Relaxed structures from a DFT study of MoO2Br2 adsorbed on Mo(110) precovered with 7.1 NH per nm²

They can include metastable forms and reference structures, such as a clean host or a free molecule. Learned potentials proposed many of the starting structures, and made any amorphous part.

A slab (Br2H8Mo65N8O2), relaxed in rev-vdW-DF2 with the first 32 atoms held:
85
Lattice="10.9074 0 0 -3.6358 10.2836 0 0 0 22.5" pbc="T T F"
Mo 0 0 6
Mo 2.727 0 6
Mo 5.454 0 6
Mo 8.181 0 6
Mo -0.909 2.571 6
Mo 1.818 2.571 6
Mo 4.545 2.571 6
Mo 7.272 2.571 6
Mo -1.818 5.142 6
Mo 0.909 5.142 6
Mo 3.636 5.142 6
Mo 6.363 5.142 6
Mo -2.727 7.713 6
Mo 0 7.713 6
Mo 2.727 7.713 6
Mo 5.454 7.713 6
Mo 0.909 1.285 8.226
Mo 3.636 1.285 8.226
Mo 6.363 1.285 8.226
Mo 9.089 1.285 8.226
Mo 0 3.856 8.226
Mo 2.727 3.856 8.226
Mo 5.454 3.856 8.226
Mo 8.181 3.856 8.226
Mo -0.909 6.427 8.226
Mo 1.818 6.427 8.226
Mo 4.545 6.427 8.226
Mo 7.272 6.427 8.226
Mo -1.818 8.998 8.226
Mo 0.909 8.998 8.226
Mo 3.636 8.998 8.226
Mo 6.363 8.998 8.226
Mo 5.46 0.016 10.423
Mo 10.885 0.021 10.444
Mo 2.742 0.077 10.409
Mo 0.011 7.737 10.417
Mo 2.699 7.694 10.417
Mo 4.551 10.25 10.424
Mo 7.301 2.517 10.458
Mo 1.771 2.638 10.516
Mo 4.558 2.582 10.502
Mo 9.982 2.581 10.471
Mo 6.396 5.086 10.488
Mo 9.077 5.13 10.478
Mo 0.889 5.189 10.495
Mo 3.618 5.166 10.466
Mo -2.717 7.712 10.452
Mo 5.457 7.651 10.506
Mo -1.793 9.307 12.548
Mo 5.436 3.84 12.626
Mo 3.543 8.916 12.587
Mo 9.025 0.89 12.7
Mo 3.583 1.315 12.686
Mo 0.789 1.473 12.686
Mo 8.24 3.455 12.745
Mo 2.685 3.867 12.737
Mo -0.114 4.186 12.724
Mo 7.421 6.11 12.747
Mo 4.592 6.386 12.701
Mo -0.943 6.78 12.679
Mo 6.524 8.744 12.699
Mo 0.833 9.11 12.721
Mo 6.31 1.198 12.793
Mo 1.813 6.503 12.815
N -2.63 7.822 13.697
N 10.02 2.428 13.762
N -1.801 5.133 13.769
N 4.828 0.391 14.042
N 2.269 2.218 13.964
N 6.656 2.878 13.999
N 1.423 4.856 14.026
N 0.475 7.543 14.031
O 7.664 0.076 14.082
O 3.393 7.415 14.052
Mo 5.064 8.58 14.608
H -2.628 7.899 14.727
H 10.005 2.383 14.793
H -1.794 5.156 14.8
H 2.19 2.269 14.987
H 6.568 2.865 15.023
H 4.873 0.395 15.067
H 1.414 4.873 15.053
Br 5.953 6.103 15.141
H 0.436 7.532 15.057
Br 6.478 9.788 16.296

A slab (Br2H8Mo65N8O2), relaxed in rev-vdW-DF2 with the first 32 atoms held:
85
Lattice="10.9074 0 0 -3.6358 10.2836 0 0 0 22.5" pbc="T T F"
Mo 0 0 6
Mo 2.727 0 6
Mo 5.454 0 6
Mo 8.181 0 6
Mo -0.909 2.571 6
Mo 1.818 2.571 6
Mo 4.545 2.571 6
Mo 7.272 2.571 6
Mo -1.818 5.142 6
Mo 0.909 5.142 6
Mo 3.636 5.142 6
Mo 6.363 5.142 6
Mo -2.727 7.713 6
Mo 0 7.713 6
Mo 2.727 7.713 6
Mo 5.454 7.713 6
Mo 0.909 1.285 8.226
Mo 3.636 1.285 8.226
Mo 6.363 1.285 8.226
Mo 9.089 1.285 8.226
Mo 0 3.856 8.226
Mo 2.727 3.856 8.226
Mo 5.454 3.856 8.226
Mo 8.181 3.856 8.226
Mo -0.909 6.427 8.226
Mo 1.818 6.427 8.226
Mo 4.545 6.427 8.226
Mo 7.272 6.427 8.226
Mo -1.818 8.998 8.226
Mo 0.909 8.998 8.226
Mo 3.636 8.998 8.226
Mo 6.363 8.998 8.226
Mo 5.446 0.036 10.439
Mo 9.966 2.591 10.435
Mo -1.808 5.125 10.439
Mo -2.695 7.683 10.441
Mo 0.017 7.743 10.413
Mo 2.711 7.692 10.416
Mo 4.548 10.26 10.41
Mo 0.007 0.018 10.451
Mo 2.724 0.016 10.473
Mo 7.294 2.544 10.482
Mo 1.791 2.605 10.501
Mo 4.567 2.574 10.51
Mo 6.428 5.109 10.504
Mo 0.887 5.182 10.467
Mo 3.642 5.153 10.495
Mo 5.455 7.659 10.466
Mo 0.737 1.435 12.613
Mo 2.682 3.929 12.64
Mo -0.832 6.73 12.628
Mo 6.488 8.826 12.579
Mo 3.578 8.908 12.592
Mo 9.015 0.899 12.691
Mo 8.216 3.507 12.739
Mo 5.414 3.764 12.746
Mo -0.046 4.125 12.732
Mo 7.498 6.274 12.681
Mo 4.651 6.407 12.702
Mo 0.917 9.099 12.703
Mo -1.806 9.181 12.684
Mo 6.348 1.159 12.803
Mo 3.575 1.356 12.819
Mo 1.887 6.514 12.823
N 10.008 2.434 13.743
N -1.798 5.2 13.735
N 1.981 0.513 13.966
N 6.74 2.838 14.034
N 3.897 3.049 14.012
N 1.461 4.833 14.018
N 0.474 7.565 14.02
O 7.693 0.061 14.094
N 4.882 0.328 14.052
O 3.491 7.44 14.088
Mo 5.194 8.593 14.588
H 10.007 2.378 14.775
H -1.805 5.224 14.766
H 1.929 0.439 14.992
H 3.927 3.071 15.038
H 1.527 4.845 15.043
H 0.438 7.564 15.047
H 4.983 0.282 15.073
H 6.701 2.723 15.055
Br 6.115 6.155 15.074
Br 6.5 9.858 16.315

A slab (Br2H8Mo65N8O2), relaxed in rev-vdW-DF2 with the first 32 atoms held:
85
Lattice="10.9074 0 0 -3.6358 10.2836 0 0 0 22.5" pbc="T T F"
Mo 0 0 6
Mo 2.727 0 6
Mo 5.454 0 6
Mo 8.181 0 6
Mo -0.909 2.571 6
Mo 1.818 2.571 6
Mo 4.545 2.571 6
Mo 7.272 2.571 6
Mo -1.818 5.142 6
Mo 0.909 5.142 6
Mo 3.636 5.142 6
Mo 6.363 5.142 6
Mo -2.727 7.713 6
Mo 0 7.713 6
Mo 2.727 7.713 6
Mo 5.454 7.713 6
Mo 0.909 1.285 8.226
Mo 3.636 1.285 8.226
Mo 6.363 1.285 8.226
Mo 9.089 1.285 8.226
Mo 0 3.856 8.226
Mo 2.727 3.856 8.226
Mo 5.454 3.856 8.226
Mo 8.181 3.856 8.226
Mo -0.909 6.427 8.226
Mo 1.818 6.427 8.226
Mo 4.545 6.427 8.226
Mo 7.272 6.427 8.226
Mo -1.818 8.998 8.226
Mo 0.909 8.998 8.226
Mo 3.636 8.998 8.226
Mo 6.363 8.998 8.226
Mo 9.953 2.565 10.424
Mo 0.059 7.742 10.449
Mo 2.78 7.718 10.424
Mo -0.9 10.279 10.449
Mo 5.459 0.015 10.453
Mo 1.773 2.531 10.463
Mo 4.475 2.566 10.466
Mo 7.195 2.58 10.46
Mo 0.923 5.135 10.49
Mo 3.653 5.142 10.471
Mo 6.367 5.138 10.49
Mo 9.088 5.133 10.472
Mo -2.674 7.728 10.473
Mo 5.517 7.704 10.476
Mo 4.56 10.274 10.453
Mo 7.265 10.28 10.451
Mo 6.36 1.243 12.629
Mo 9.047 1.369 12.569
Mo 3.643 8.935 12.592
Mo 3.586 1.272 12.718
Mo 2.324 3.752 12.719
Mo 5.1 3.798 12.714
Mo -0.393 3.875 12.66
Mo 2.252 6.363 12.653
Mo -0.455 6.472 12.704
Mo 4.949 6.472 12.736
Mo 7.688 6.467 12.709
Mo -1.731 8.947 12.711
Mo 0.833 1.171 12.753
Mo 7.819 3.827 12.764
Mo 0.998 9.007 12.762
Mo 6.416 9.012 12.809
N 3.648 5.098 13.739
N -1.78 5.182 13.74
N 0.934 5.117 13.754
N 6.377 5.151 13.781
N 2.18 2.131 14.005
N 5.022 2.114 13.957
N -0.371 8.069 14.002
N 7.787 8.102 14.002
O 10.261 0.491 14.089
O 4.949 8.196 14.091
Mo 4.635 10.239 14.519
H 0.931 5.12 14.785
H 3.616 5.127 14.77
H 6.369 5.146 14.812
H -1.754 5.157 14.77
H 2.153 2.128 15.032
H 5.034 2.067 14.983
H -0.366 8.075 15.029
H 7.826 8.114 15.029
Br 2.246 9.338 15.236
Br 8.048 2.48 15.304

A slab (Br2H8Mo65N8O2), relaxed in rev-vdW-DF2 with the first 32 atoms held:
85
Lattice="10.9074 0 0 -3.6358 10.2836 0 0 0 22.5" pbc="T T F"
Mo 0 0 6
Mo 2.727 0 6
Mo 5.454 0 6
Mo 8.181 0 6
Mo -0.909 2.571 6
Mo 1.818 2.571 6
Mo 4.545 2.571 6
Mo 7.272 2.571 6
Mo -1.818 5.142 6
Mo 0.909 5.142 6
Mo 3.636 5.142 6
Mo 6.363 5.142 6
Mo -2.727 7.713 6
Mo 0 7.713 6
Mo 2.727 7.713 6
Mo 5.454 7.713 6
Mo 0.909 1.285 8.226
Mo 3.636 1.285 8.226
Mo 6.363 1.285 8.226
Mo 9.089 1.285 8.226
Mo 0 3.856 8.226
Mo 2.727 3.856 8.226
Mo 5.454 3.856 8.226
Mo 8.181 3.856 8.226
Mo -0.909 6.427 8.226
Mo 1.818 6.427 8.226
Mo 4.545 6.427 8.226
Mo 7.272 6.427 8.226
Mo -1.818 8.998 8.226
Mo 0.909 8.998 8.226
Mo 3.636 8.998 8.226
Mo 6.363 8.998 8.226
Mo 5.446 0.018 10.441
Mo 2.751 0.058 10.396
Mo 9.972 2.592 10.436
Mo 0.008 7.735 10.425
Mo 2.698 7.691 10.413
Mo 4.556 10.247 10.424
Mo 0.003 0.028 10.478
Mo 7.294 2.524 10.476
Mo 1.781 2.625 10.489
Mo 4.567 2.572 10.526
Mo 3.639 5.15 10.488
Mo 6.414 5.088 10.478
Mo 9.09 5.125 10.473
Mo 0.871 5.192 10.475
Mo 5.466 7.649 10.504
Mo -2.715 7.701 10.458
Mo 0.786 1.438 12.592
Mo 2.674 3.939 12.641
Mo 3.55 8.892 12.58
Mo -1.764 9.331 12.582
Mo 9.02 0.859 12.699
Mo 5.446 3.777 12.745
Mo -0.048 4.13 12.729
Mo 4.624 6.39 12.69
Mo -0.936 6.777 12.674
Mo 6.539 8.704 12.71
Mo 0.826 9.131 12.736
Mo 6.361 1.147 12.785
Mo 3.582 1.386 12.756
Mo 8.243 3.439 12.754
Mo 7.431 6.071 12.759
Mo 1.823 6.523 12.806
N 10.062 2.386 13.726
N -2.615 7.804 13.692
N -1.764 5.112 13.762
N 4.862 0.377 14.04
N 6.743 2.802 14.039
N 3.905 3.037 13.976
N 1.449 4.85 14.014
O 3.413 7.4 14.048
N 0.49 7.548 14.026
O 7.682 0.046 14.085
Mo 5.087 8.555 14.607
H -2.615 7.871 14.722
H 10.077 2.319 14.757
H -1.763 5.136 14.793
H 3.973 3.014 15
H 1.512 4.866 15.039
H 4.953 0.391 15.063
H 6.69 2.697 15.06
H 0.448 7.522 15.052
Br 5.964 6.072 15.156
Br 6.461 9.749 16.326

A slab (Br2H8Mo65N8O2), relaxed in rev-vdW-DF2 with the first 32 atoms held:
85
Lattice="10.9074 0 0 -3.6358 10.2836 0 0 0 22.5" pbc="T T F"
Mo 0 0 6
Mo 2.727 0 6
Mo 5.454 0 6
Mo 8.181 0 6
Mo -0.909 2.571 6
Mo 1.818 2.571 6
Mo 4.545 2.571 6
Mo 7.272 2.571 6
Mo -1.818 5.142 6
Mo 0.909 5.142 6
Mo 3.636 5.142 6
Mo 6.363 5.142 6
Mo -2.727 7.713 6
Mo 0 7.713 6
Mo 2.727 7.713 6
Mo 5.454 7.713 6
Mo 0.909 1.285 8.226
Mo 3.636 1.285 8.226
Mo 6.363 1.285 8.226
Mo 9.089 1.285 8.226
Mo 0 3.856 8.226
Mo 2.727 3.856 8.226
Mo 5.454 3.856 8.226
Mo 8.181 3.856 8.226
Mo -0.909 6.427 8.226
Mo 1.818 6.427 8.226
Mo 4.545 6.427 8.226
Mo 7.272 6.427 8.226
Mo -1.818 8.998 8.226
Mo 0.909 8.998 8.226
Mo 3.636 8.998 8.226
Mo 6.363 8.998 8.226
Mo 7.267 2.559 10.436
Mo 0.888 5.128 10.442
Mo 3.616 5.109 10.426
Mo 6.388 5.127 10.448
Mo -1.804 5.183 10.403
Mo 0.008 7.736 10.416
Mo 2.718 7.691 10.411
Mo 5.453 7.74 10.42
Mo 2.731 0.006 10.499
Mo 8.171 0.005 10.474
Mo 10.855 0.042 10.503
Mo 4.59 2.549 10.524
Mo -0.908 2.604 10.502
Mo 1.813 2.592 10.492
Mo 8.158 7.745 10.485
Mo 1.853 10.241 10.465
Mo 4.62 6.262 12.493
Mo 3.676 1.246 12.648
Mo 8.179 4.147 12.608
Mo 1.718 6.34 12.627
Mo -1.87 9.042 12.648
Mo 6.413 0.951 12.738
Mo 8.999 1.628 12.732
Mo 5.613 3.704 12.736
Mo 2.727 3.814 12.74
Mo 7.203 6.525 12.679
Mo -0.982 6.565 12.704
Mo 3.536 8.649 12.682
Mo 6.23 9.169 12.709
Mo 0.875 1.359 12.807
Mo -0.062 4.003 12.845
Mo 0.847 8.921 12.836
N 4.553 10.19 13.741
N 7.258 2.64 13.758
N 4.893 0.321 14.036
N 2.412 2.149 13.967
N -1.512 5.061 14.026
N -0.646 8.126 14.045
N -3.164 9.937 13.952
N -0.443 2.332 14.059
O 2.257 7.786 14.11
O 1.677 4.93 14.155
Mo 3.46 6.028 14.527
H 7.272 2.682 14.787
H 4.544 10.169 14.773
H 2.404 2.259 14.989
H -1.602 5.061 15.049
Br 5.97 7.28 15.013
H -3.212 9.914 14.978
H 4.827 0.331 15.062
H -0.447 2.383 15.086
H -0.647 8.091 15.07
Br 4.783 3.973 15.423

A slab (H8Mo64N8), relaxed in rev-vdW-DF2 with the first 32 atoms held:
80
Lattice="10.9074 0 0 -3.6358 10.2836 0 0 0 22.5" pbc="T T F"
Mo 0 0 6
Mo 2.727 0 6
Mo 5.454 0 6
Mo 8.181 0 6
Mo -0.909 2.571 6
Mo 1.818 2.571 6
Mo 4.545 2.571 6
Mo 7.272 2.571 6
Mo -1.818 5.142 6
Mo 0.909 5.142 6
Mo 3.636 5.142 6
Mo 6.363 5.142 6
Mo -2.727 7.713 6
Mo 0 7.713 6
Mo 2.727 7.713 6
Mo 5.454 7.713 6
Mo 0.909 1.285 8.226
Mo 3.636 1.285 8.226
Mo 6.363 1.285 8.226
Mo 9.089 1.285 8.226
Mo 0 3.856 8.226
Mo 2.727 3.856 8.226
Mo 5.454 3.856 8.226
Mo 8.181 3.856 8.226
Mo -0.909 6.427 8.226
Mo 1.818 6.427 8.226
Mo 4.545 6.427 8.226
Mo 7.272 6.427 8.226
Mo -1.818 8.998 8.226
Mo 0.909 8.998 8.226
Mo 3.636 8.998 8.226
Mo 6.363 8.998 8.226
Mo 5.442 0.029 10.437
Mo 9.964 2.584 10.434
Mo -1.801 5.137 10.429
Mo 2.728 7.726 10.439
Mo 5.482 7.67 10.45
Mo 0.02 7.755 10.431
Mo 4.533 10.237 10.421
Mo 2.73 0.012 10.479
Mo 1.79 2.597 10.49
Mo 4.57 2.566 10.504
Mo 7.284 2.553 10.46
Mo 3.647 5.15 10.48
Mo 6.423 5.107 10.478
Mo 0.896 5.191 10.463
Mo 8.19 7.682 10.455
Mo 7.267 10.273 10.473
Mo 3.719 8.872 12.546
Mo 9.083 1.018 12.618
Mo 0.766 1.435 12.645
Mo 7.41 6.346 12.611
Mo 4.595 6.385 12.59
Mo 6.4 8.897 12.63
Mo 6.42 1.155 12.738
Mo 8.185 3.569 12.72
Mo 5.396 3.795 12.745
Mo 2.678 3.88 12.653
Mo -0.088 4.139 12.716
Mo -0.849 6.769 12.655
Mo 1.053 9.029 12.743
Mo -1.866 9.209 12.655
Mo 3.618 1.305 12.804
Mo 1.855 6.434 12.772
N 9.01 5.276 13.726
N 10.012 2.479 13.778
N 5.006 0.312 14.041
N 2.039 0.508 13.98
N 6.735 2.824 14.004
N 3.918 3.015 14.006
N 1.443 4.782 14.014
N 0.533 7.487 14.034
H 9.988 2.46 14.807
H 8.996 5.297 14.757
H 2.046 0.44 15.005
H 6.67 2.736 15.025
H 3.939 3.019 15.032
H 1.479 4.801 15.04
H 5.058 0.33 15.067
H 0.48 7.466 15.059
